Relaxed surfaces of Re2CB (P-6m2)

Miller indices refer to the conventional cell with roughly a = 2.9 Å, c = 5.7 Å. A slab's termination, or an adsorbate's site, needn't be the most stable one. Unless it was free, the lattice is the bulk crystal's, which may come from another functional.

A (0001) slab with BRe2 beyond the crystal's formula (3 B, 2 C and 6 Re atoms), relaxed in r2SCAN:
11
Lattice="2.8838 0 0 -1.4419 2.4974 0 0 0 28.7674" pbc="T T F"
Re 0 1.665 7.324
B 1.442 0.832 8.657
Re 0 1.665 10.134
C 1.442 0.832 11.53
Re 0 1.665 12.939
B 1.442 0.832 14.384
Re 0 1.665 15.828
C 1.442 0.832 17.237
Re 0 1.665 18.634
B 1.442 0.832 20.11
Re 0 1.665 21.444

A (0001) slab (4 B, 4 C and 8 Re atoms), relaxed in r2SCAN:
16
Lattice="2.8838 0 0 0 4.9949 0 0 0 25.8855" pbc="T T F"
C 1.442 0.748 7.543
Re 0 1.688 8.629
Re 1.442 4.155 8.679
B 1.442 0.824 10.094
B 0 3.379 10.089
Re 0 1.678 11.539
Re 1.442 4.167 11.547
C 1.442 0.848 12.943
C 0 3.332 12.943
Re 0 1.678 14.346
Re 1.442 4.167 14.338
B 1.442 0.824 15.791
B 0 3.379 15.796
Re 1.442 4.155 17.206
Re 0 1.688 17.257
C 1.442 0.748 18.343

A (0001) slab with CRe2 beyond the crystal's formula (2 B, 3 C and 6 Re atoms), relaxed in r2SCAN:
11
Lattice="2.8838 0 0 -1.4419 2.4974 0 0 0 28.6864" pbc="T T F"
Re 0 1.665 7.301
C 1.442 0.832 8.588
Re 0 1.665 10.05
B 1.442 0.832 11.488
Re 0 1.665 12.939
C 1.442 0.832 14.343
Re 0 1.665 15.747
B 1.442 0.832 17.198
Re 0 1.665 18.637
C 1.442 0.832 20.098
Re 0 1.665 21.386
